Relaxed structures from a DFT study of H at the asymmetric 52.2° grain boundary (3 -4 0)/(2 -11 10) (Σ75) in bcc Mo

They can include metastable forms and reference structures, such as a clean host or a free molecule. Learned potentials proposed many of the starting structures, and made any amorphous part.

A form of the boundary (H4Mo294), relaxed in r2SCAN:
298
Lattice="9.4523 0 -0.0064 -3.1508 15.7539 0.0013 2.8189 -1.0691 31.3976" pbc="T T T"
Mo -1.575 7.877 0
Mo 1.574 7.877 0.004
Mo 0.03 5.668 0.31
Mo 3.178 5.673 0.303
Mo 6.328 5.668 0.301
Mo 1.613 3.462 0.61
Mo 4.762 3.462 0.613
Mo 7.913 3.46 0.618
Mo 0.013 1.25 0.934
Mo 3.17 1.25 0.932
Mo 6.312 1.25 0.934
Mo -1.594 14.809 1.27
Mo 1.553 14.81 1.285
Mo 4.701 14.81 1.274
Mo -0.043 12.625 1.59
Mo 3.103 12.618 1.599
Mo 6.255 12.622 1.586
Mo -1.621 10.405 1.888
Mo 1.536 10.408 1.906
Mo 4.683 10.411 1.899
Mo 0.004 8.179 2.2
Mo 3.151 8.181 2.213
Mo 6.288 8.178 2.201
Mo 1.616 5.972 2.533
Mo 4.765 5.986 2.526
Mo 7.92 5.979 2.523
Mo 0.06 3.793 2.809
Mo 3.212 3.801 2.799
Mo 6.364 3.802 2.805
Mo 1.62 1.563 3.094
Mo 4.769 1.561 3.116
Mo 7.906 1.553 3.119
Mo -0.042 15.105 3.525
Mo 3.094 15.109 3.532
Mo 6.253 15.108 3.498
Mo -1.657 12.946 3.799
Mo 1.49 12.974 3.839
Mo 4.642 12.964 3.813
Mo 3.065 10.729 4.084
Mo -0.087 10.755 4.054
Mo 6.211 10.75 4.066
Mo 7.844 8.473 4.341
Mo 1.598 8.458 4.39
Mo 4.702 8.49 4.405
Mo 0.086 6.245 4.808
Mo 3.236 6.272 4.777
Mo 6.394 6.252 4.772
Mo 1.718 4.095 5.033
Mo 4.865 4.117 5.007
Mo 8.02 4.104 5.028
Mo 0.134 1.879 5.17
Mo 3.281 1.89 5.182
Mo 6.411 1.896 5.207
Mo -1.736 15.407 5.737
Mo 4.507 15.371 5.86
Mo 1.378 15.39 6.04
Mo 2.901 13.236 6.119
Mo -0.239 13.252 6.143
Mo 6.104 13.323 6.112
Mo 1.388 11.018 6.203
Mo 4.561 11.117 6.21
Mo 7.665 11.067 6.217
Mo -0.104 8.788 6.325
Mo 6.253 8.752 6.443
Mo 3.156 8.752 6.567
Mo 4.936 6.554 7.05
Mo 8.22 1.892 7.225
Mo 3.468 4.292 7.227
Mo 8.132 6.581 7.189
Mo 1.984 1.898 7.274
Mo 5.124 2.176 7.339
Mo 0.292 4.171 7.262
Mo 6.658 4.395 7.284
Mo 1.806 6.381 7.263
Mo 1.084 8.786 8.405
Mo 7.843 9.44 8.443
H 3.309 9.251 8.496
Mo 5.224 10.145 8.467
Mo 2.64 11.051 8.459
Mo -0.046 11.674 8.508
Mo 6.779 12.372 8.516
Mo 4.193 13.216 8.506
Mo 1.486 13.902 8.596
Mo -1.152 14.676 8.597
Mo 5.68 15.396 8.737
Mo 6.17 0.307 8.945
H 5.381 7.043 8.888
Mo 3.474 1.013 9.217
Mo 0.712 1.91 9.406
Mo 7.558 2.715 9.457
Mo 4.942 3.38 9.572
Mo 2.29 4.098 9.551
Mo 9.135 4.916 9.666
Mo 6.532 5.609 9.724
Mo 3.895 6.261 9.785
Mo 1.382 6.959 10.129
Mo 8.252 7.719 10.223
Mo 5.641 8.453 10.329
Mo 3.051 9.224 10.485
Mo 0.43 10.01 10.602
Mo 7.261 10.719 10.653
Mo 4.639 11.463 10.696
Mo 2.007 12.221 10.767
Mo -0.645 12.936 10.814
Mo 6.189 13.671 10.874
Mo 3.552 14.397 10.977
Mo 0.895 15.09 11.108
Mo 1.39 0.07 11.245
Mo 8.189 0.806 11.353
Mo 5.563 1.538 11.471
Mo 2.917 2.272 11.605
Mo 9.734 3.033 11.72
Mo 7.107 3.769 11.807
Mo 4.473 4.509 11.878
Mo 1.87 5.215 12.018
Mo 8.698 5.956 12.146
Mo 6.096 6.682 12.237
Mo 3.492 7.424 12.358
Mo 0.878 8.174 12.504
Mo 7.719 8.921 12.602
Mo 5.123 9.655 12.698
Mo 2.515 10.403 12.8
Mo -0.122 11.156 12.897
Mo 6.697 11.892 12.975
Mo 4.075 12.617 13.061
Mo 1.439 13.346 13.156
Mo -1.203 14.082 13.253
Mo 5.609 14.803 13.354
Mo 6.12 -0.226 13.461
Mo 3.488 0.507 13.575
Mo 10.294 1.235 13.684
Mo 7.657 1.966 13.792
Mo 5.032 2.702 13.9
Mo 2.408 3.438 14.003
Mo 9.23 4.175 14.112
Mo 6.603 4.909 14.219
Mo 3.997 5.646 14.323
Mo 1.384 6.384 14.444
Mo 8.214 7.123 14.554
Mo 5.601 7.868 14.661
Mo 2.999 8.609 14.771
Mo 0.379 9.353 14.883
Mo 7.205 10.093 14.988
Mo 4.588 10.833 15.09
Mo 1.966 11.568 15.192
Mo -0.667 12.301 15.29
Mo 6.155 13.033 15.39
Mo 3.52 13.764 15.491
Mo 0.886 14.491 15.596
Mo 10.851 -0.535 15.693
Mo 8.234 0.193 15.797
Mo 5.6 0.921 15.902
Mo 2.966 1.652 16.002
Mo 9.787 2.384 16.103
Mo 7.155 3.117 16.201
Mo 4.532 3.852 16.303
Mo 1.916 4.592 16.404
Mo 8.742 5.332 16.51
Mo 6.121 6.076 16.622
Mo 3.519 6.817 16.732
Mo 0.906 7.562 16.838
Mo 7.737 8.3 16.948
Mo 5.124 9.038 17.069
Mo 2.517 9.776 17.174
Mo -0.109 10.51 17.28
Mo 6.712 11.246 17.39
Mo 4.088 11.983 17.493
Mo 1.463 12.718 17.6
Mo -1.173 13.45 17.708
Mo 5.633 14.178 17.817
Mo 3 14.911 17.931
Mo 3.511 -0.119 18.038
Mo 10.323 0.603 18.139
Mo 7.682 1.339 18.237
Mo 5.045 2.068 18.332
Mo 2.423 2.792 18.417
Mo 9.242 3.529 18.496
Mo 6.605 4.282 18.592
Mo 3.998 5.03 18.694
Mo 1.401 5.763 18.79
Mo 8.242 6.511 18.889
Mo 5.629 7.261 19.034
Mo 3.025 8.003 19.155
Mo 0.423 8.728 19.246
Mo 7.25 9.469 19.375
Mo 4.648 10.176 19.514
Mo 2.014 10.915 19.586
Mo -0.614 11.652 19.672
Mo 6.204 12.413 19.787
Mo 3.557 13.147 19.922
Mo 0.931 13.879 20.039
Mo 7.73 14.615 20.148
Mo 8.225 -0.405 20.285
Mo 5.568 0.288 20.415
Mo 2.932 1.014 20.519
Mo 9.766 1.749 20.578
Mo 7.113 2.464 20.625
Mo 4.482 3.222 20.696
Mo 1.859 3.966 20.739
Mo 8.69 4.675 20.791
Mo 6.069 5.46 20.907
Mo 3.479 6.232 21.063
Mo 0.869 6.965 21.17
Mo 7.738 7.726 21.264
Mo 5.225 8.424 21.607
Mo 2.588 9.076 21.669
Mo -0.014 9.769 21.727
Mo 6.83 10.587 21.841
Mo 4.179 11.305 21.821
Mo 1.563 11.97 21.935
Mo 8.408 12.775 21.987
Mo 5.646 13.671 22.175
Mo 2.951 14.377 22.448
H 3.739 7.642 22.504
Mo 3.44 -0.712 22.655
Mo 10.272 0.008 22.796
Mo 7.634 0.783 22.796
Mo 4.927 1.469 22.887
Mo 2.341 2.313 22.877
Mo 9.167 3.011 22.885
Mo 6.481 3.633 22.933
Mo 3.896 4.54 22.925
Mo 1.277 5.245 22.949
H 5.811 5.434 22.896
Mo 8.037 5.899 22.987
Mo 7.315 8.304 24.13
Mo 2.462 10.29 24.109
Mo 8.829 10.514 24.13
Mo 3.996 12.509 24.054
Mo 7.136 12.787 24.118
Mo 0.988 8.104 24.204
Mo 5.652 10.393 24.165
Mo 0.901 12.792 24.167
Mo 4.185 8.131 24.343
Mo 5.964 5.933 24.826
Mo 2.867 5.933 24.95
Mo 9.224 5.897 25.067
Mo 9.36 1.432 25.249
Mo 1.456 3.618 25.176
Mo 4.559 3.567 25.182
Mo 7.732 3.667 25.189
Mo 3.017 1.361 25.28
Mo 6.219 1.449 25.273
Mo 7.743 -0.705 25.352
Mo 4.613 -0.686 25.533
Mo 10.856 -0.722 25.655
Mo 2.709 12.789 26.186
Mo 5.839 12.795 26.21
Mo 8.986 12.806 26.222
Mo 1.101 10.58 26.364
Mo 4.255 10.568 26.386
Mo 7.403 10.589 26.359
Mo 2.727 8.433 26.62
Mo 5.884 8.413 26.615
Mo 9.035 8.439 26.584
Mo 4.418 6.194 26.987
Mo 7.522 6.227 27.002
Mo 1.276 6.211 27.052
Mo 2.91 3.934 27.327
Mo 9.207 3.93 27.339
Mo 6.055 3.956 27.308
Mo 4.479 1.721 27.579
Mo 7.63 1.711 27.553
Mo 10.777 1.738 27.593
Mo 2.867 -0.424 27.894
Mo 6.027 -0.424 27.861
Mo 9.163 -0.42 27.867
Mo 1.214 13.132 28.274
Mo 4.351 13.123 28.277
Mo 7.5 13.122 28.299
Mo 2.757 10.883 28.588
Mo 5.908 10.884 28.593
Mo 9.06 10.891 28.584
Mo 1.2 8.706 28.87
Mo 4.355 8.698 28.867
Mo 7.504 8.713 28.86
Mo 2.832 6.506 29.191
Mo 5.969 6.503 29.18
Mo 9.116 6.506 29.192
Mo 4.437 4.274 29.493
Mo 7.584 4.277 29.486
Mo 10.741 4.279 29.505
Mo 2.866 2.063 29.806
Mo 6.017 2.067 29.794
Mo 9.164 2.06 29.802
Mo 4.419 -0.125 30.118
Mo 7.567 -0.125 30.108
Mo 10.714 -0.124 30.123
Mo 2.809 13.435 30.458
Mo 5.95 13.435 30.461
Mo 9.107 13.435 30.458
Mo 1.207 11.225 30.775
Mo 4.358 11.223 30.78
Mo 7.507 11.223 30.783
Mo 2.792 9.017 31.092
Mo 5.942 9.012 31.09
Mo 9.091 9.016 31.082
Mo 7.546 6.808 31.388

The boundary with its guests taken out again (Mo294), relaxed in r2SCAN:
294
Lattice="9.4523 0 0.0029 -3.1508 15.7539 0.0079 2.7884 -1.0861 31.3416" pbc="T T T"
Mo 1.575 7.876 0.005
Mo 0.03 5.672 0.308
Mo 3.179 5.676 0.3
Mo 6.327 5.672 0.3
Mo 1.614 3.466 0.606
Mo 4.763 3.466 0.61
Mo 7.913 3.464 0.616
Mo 0.013 1.252 0.932
Mo 3.171 1.252 0.928
Mo 6.312 1.252 0.932
Mo -1.593 14.808 1.268
Mo 1.554 14.809 1.284
Mo 4.701 14.809 1.274
Mo -0.043 12.622 1.591
Mo 3.103 12.613 1.603
Mo 6.255 12.619 1.588
Mo -1.621 10.402 1.889
Mo 1.537 10.403 1.911
Mo 4.683 10.406 1.904
Mo 0.005 8.179 2.204
Mo 3.152 8.18 2.219
Mo 6.288 8.177 2.206
Mo 1.618 5.975 2.532
Mo 4.764 5.991 2.527
Mo 7.919 5.981 2.524
Mo 0.06 3.797 2.804
Mo 3.213 3.804 2.794
Mo 6.364 3.805 2.801
Mo 1.621 1.565 3.085
Mo 4.77 1.564 3.111
Mo 7.906 1.554 3.114
Mo -0.042 15.106 3.521
Mo 3.093 15.111 3.53
Mo 6.253 15.108 3.495
Mo -1.658 12.945 3.794
Mo 1.489 12.974 3.837
Mo 4.64 12.962 3.812
Mo 3.067 10.717 4.094
Mo 6.211 10.746 4.068
Mo -0.084 10.752 4.056
Mo 7.845 8.472 4.341
Mo 1.61 8.452 4.405
Mo 4.703 8.487 4.426
Mo 0.087 6.243 4.807
Mo 3.238 6.274 4.782
Mo 6.393 6.255 4.779
Mo 1.718 4.095 5.023
Mo 4.865 4.124 5.004
Mo 8.017 4.109 5.025
Mo 0.136 1.881 5.161
Mo 3.281 1.892 5.174
Mo 6.411 1.899 5.199
Mo -1.736 15.41 5.725
Mo 4.505 15.371 5.857
Mo 1.376 15.391 6.045
Mo 2.903 13.233 6.112
Mo -0.238 13.255 6.134
Mo 6.102 13.32 6.101
Mo 1.394 11.013 6.201
Mo 4.555 11.104 6.213
Mo 7.669 11.069 6.208
Mo -0.096 8.786 6.318
Mo 6.264 8.747 6.455
Mo 3.185 8.735 6.648
Mo 4.956 6.556 7.121
Mo 8.218 1.898 7.213
Mo 0.292 4.174 7.25
Mo 3.468 4.297 7.216
Mo 1.809 6.386 7.227
Mo 8.13 6.583 7.202
Mo 1.984 1.9 7.263
Mo 5.123 2.179 7.327
Mo 6.653 4.409 7.286
Mo 1.091 8.804 8.388
Mo 7.851 9.461 8.426
Mo 5.223 10.162 8.451
Mo 2.647 11.049 8.451
Mo -0.042 11.684 8.495
Mo 6.785 12.391 8.501
Mo 4.2 13.221 8.492
Mo 1.489 13.909 8.583
Mo -1.151 14.682 8.585
Mo 5.681 15.403 8.722
Mo 6.17 0.31 8.928
Mo 3.478 1.019 9.202
Mo 0.715 1.915 9.391
Mo 7.558 2.716 9.444
Mo 2.289 4.106 9.533
Mo 4.939 3.389 9.559
Mo 9.128 4.917 9.65
Mo 6.505 5.617 9.7
Mo 3.929 6.296 9.695
Mo 1.378 6.96 10.094
Mo 8.244 7.721 10.19
Mo 5.621 8.417 10.225
Mo 3.064 9.21 10.398
Mo 0.434 10.011 10.58
Mo 7.259 10.716 10.632
Mo 4.64 11.453 10.672
Mo 2.011 12.215 10.747
Mo -0.643 12.937 10.796
Mo 6.189 13.671 10.857
Mo 3.555 14.396 10.958
Mo 0.899 15.09 11.088
Mo 1.393 0.074 11.225
Mo 8.191 0.808 11.334
Mo 5.564 1.538 11.451
Mo 2.918 2.275 11.585
Mo 9.736 3.038 11.7
Mo 7.107 3.772 11.788
Mo 4.476 4.511 11.858
Mo 1.876 5.224 11.983
Mo 8.694 5.959 12.116
Mo 6.086 6.69 12.188
Mo 3.494 7.435 12.312
Mo 0.88 8.175 12.467
Mo 7.708 8.916 12.562
Mo 5.115 9.649 12.657
Mo 2.516 10.4 12.765
Mo -0.124 11.153 12.87
Mo 6.696 11.89 12.949
Mo 4.077 12.615 13.033
Mo 1.438 13.344 13.132
Mo -1.203 14.081 13.228
Mo 5.61 14.803 13.329
Mo 6.122 -0.226 13.438
Mo 3.49 0.509 13.552
Mo 10.296 1.237 13.66
Mo 7.659 1.97 13.767
Mo 5.033 2.708 13.875
Mo 2.412 3.445 13.979
Mo 9.233 4.181 14.087
Mo 6.605 4.915 14.193
Mo 3.998 5.653 14.292
Mo 1.385 6.389 14.414
Mo 8.213 7.125 14.523
Mo 5.6 7.867 14.629
Mo 2.997 8.609 14.74
Mo 0.376 9.351 14.85
Mo 7.2 10.089 14.956
Mo 4.586 10.828 15.057
Mo 1.965 11.564 15.16
Mo -0.668 12.299 15.26
Mo 6.153 13.031 15.361
Mo 3.52 13.762 15.46
Mo 0.886 14.491 15.564
Mo 1.399 -0.534 15.671
Mo 8.213 0.195 15.777
Mo 5.579 0.924 15.881
Mo 2.946 1.655 15.98
Mo 9.767 2.387 16.081
Mo 7.135 3.121 16.182
Mo 4.514 3.858 16.285
Mo 1.899 4.597 16.385
Mo 8.724 5.335 16.491
Mo 6.102 6.077 16.602
Mo 3.499 6.819 16.712
Mo 0.886 7.561 16.818
Mo 7.714 8.297 16.928
Mo 5.101 9.032 17.049
Mo 2.495 9.77 17.148
Mo -0.134 10.505 17.254
Mo 6.688 11.241 17.362
Mo 4.066 11.978 17.466
Mo 1.44 12.715 17.574
Mo -1.196 13.448 17.681
Mo 5.61 14.176 17.79
Mo 2.977 14.911 17.903
Mo 3.489 -0.118 18.012
Mo 10.303 0.605 18.113
Mo 7.662 1.341 18.21
Mo 5.023 2.07 18.308
Mo 2.404 2.796 18.392
Mo 9.223 3.533 18.472
Mo 6.583 4.285 18.577
Mo 3.984 5.036 18.684
Mo 1.391 5.77 18.779
Mo 8.219 6.511 18.875
Mo 5.605 7.25 19.029
Mo 3.013 7.996 19.153
Mo 0.405 8.726 19.225
Mo 7.223 9.461 19.358
Mo 4.624 10.174 19.483
Mo 1.992 10.914 19.553
Mo -0.637 11.647 19.642
Mo 6.181 12.41 19.757
Mo 3.535 13.148 19.89
Mo 0.909 13.878 20.007
Mo 7.706 14.612 20.117
Mo 8.201 -0.404 20.253
Mo 5.544 0.29 20.384
Mo 2.91 1.014 20.484
Mo 9.743 1.748 20.545
Mo 7.088 2.471 20.594
Mo 4.46 3.232 20.669
Mo 1.841 3.969 20.709
Mo 8.666 4.675 20.761
Mo 6.036 5.476 20.944
Mo 3.479 6.268 21.116
Mo 0.855 6.964 21.151
Mo 7.722 7.726 21.247
Mo 5.17 8.39 21.646
Mo 2.595 9.069 21.642
Mo -0.029 9.769 21.691
Mo 6.811 10.579 21.808
Mo 4.161 11.297 21.782
Mo 1.542 11.97 21.897
Mo 8.385 12.771 21.95
Mo 5.622 13.667 22.139
Mo 2.929 14.375 22.413
Mo 3.418 -0.717 22.62
Mo 10.251 0.003 22.757
Mo 7.611 0.776 22.759
Mo 4.899 1.465 22.85
Mo 2.315 2.294 22.84
Mo 9.142 3.002 22.846
Mo 6.453 3.636 22.891
Mo 3.877 4.523 22.89
Mo 1.248 5.225 22.915
Mo 8.009 5.881 22.953
Mo 3.977 12.507 24.015
Mo 0.969 8.103 24.139
Mo 7.291 8.299 24.115
Mo 2.447 10.277 24.056
Mo 5.631 10.388 24.125
Mo 8.807 10.511 24.092
Mo 0.881 12.787 24.128
Mo 7.115 12.786 24.079
Mo 4.143 8.129 24.22
Mo 5.914 5.95 24.693
Mo 2.836 5.938 24.886
Mo 9.196 5.899 25.023
Mo 1.43 3.617 25.133
Mo 4.545 3.581 25.129
Mo 7.705 3.672 25.14
Mo 2.997 1.365 25.24
Mo 9.337 1.43 25.207
Mo 6.197 1.453 25.229
Mo 7.724 -0.705 25.297
Mo 4.595 -0.685 25.484
Mo 10.835 -0.725 25.616
Mo 2.689 12.786 26.142
Mo 5.819 12.794 26.168
Mo 8.964 12.804 26.18
Mo 1.083 10.577 26.317
Mo 4.235 10.561 26.338
Mo 7.382 10.591 26.319
Mo 9.012 8.442 26.535
Mo 2.707 8.431 26.562
Mo 5.862 8.411 26.559
Mo 4.396 6.198 26.915
Mo 7.489 6.234 26.937
Mo 1.255 6.213 27.001
Mo 6.033 3.968 27.247
Mo 2.889 3.939 27.273
Mo 9.184 3.933 27.285
Mo 4.46 1.723 27.529
Mo 7.61 1.712 27.504
Mo 10.757 1.741 27.547
Mo 2.847 -0.423 27.847
Mo 6.006 -0.425 27.811
Mo 9.141 -0.42 27.821
Mo 1.193 13.131 28.227
Mo 4.329 13.121 28.231
Mo 7.478 13.121 28.256
Mo 2.736 10.88 28.541
Mo 5.886 10.882 28.547
Mo 9.04 10.888 28.537
Mo 1.181 8.704 28.818
Mo 4.336 8.695 28.814
Mo 7.482 8.71 28.809
Mo 2.812 6.508 29.136
Mo 5.947 6.506 29.123
Mo 9.095 6.507 29.137
Mo 4.417 4.279 29.437
Mo 7.562 4.282 29.431
Mo 10.72 4.283 29.452
Mo 5.997 2.072 29.738
Mo 2.845 2.066 29.753
Mo 9.142 2.064 29.75
Mo 4.398 -0.124 30.067
Mo 7.546 -0.123 30.057
Mo 10.693 -0.122 30.073
Mo 2.787 13.434 30.409
Mo 5.928 13.434 30.413
Mo 9.086 13.434 30.409
Mo 1.186 11.222 30.725
Mo 4.337 11.22 30.731
Mo 7.485 11.219 30.735
Mo 2.772 9.013 31.041
Mo 5.921 9.009 31.041
Mo 9.069 9.014 31.034
Mo 1.213 6.791 31.342
Mo 7.524 6.81 31.336
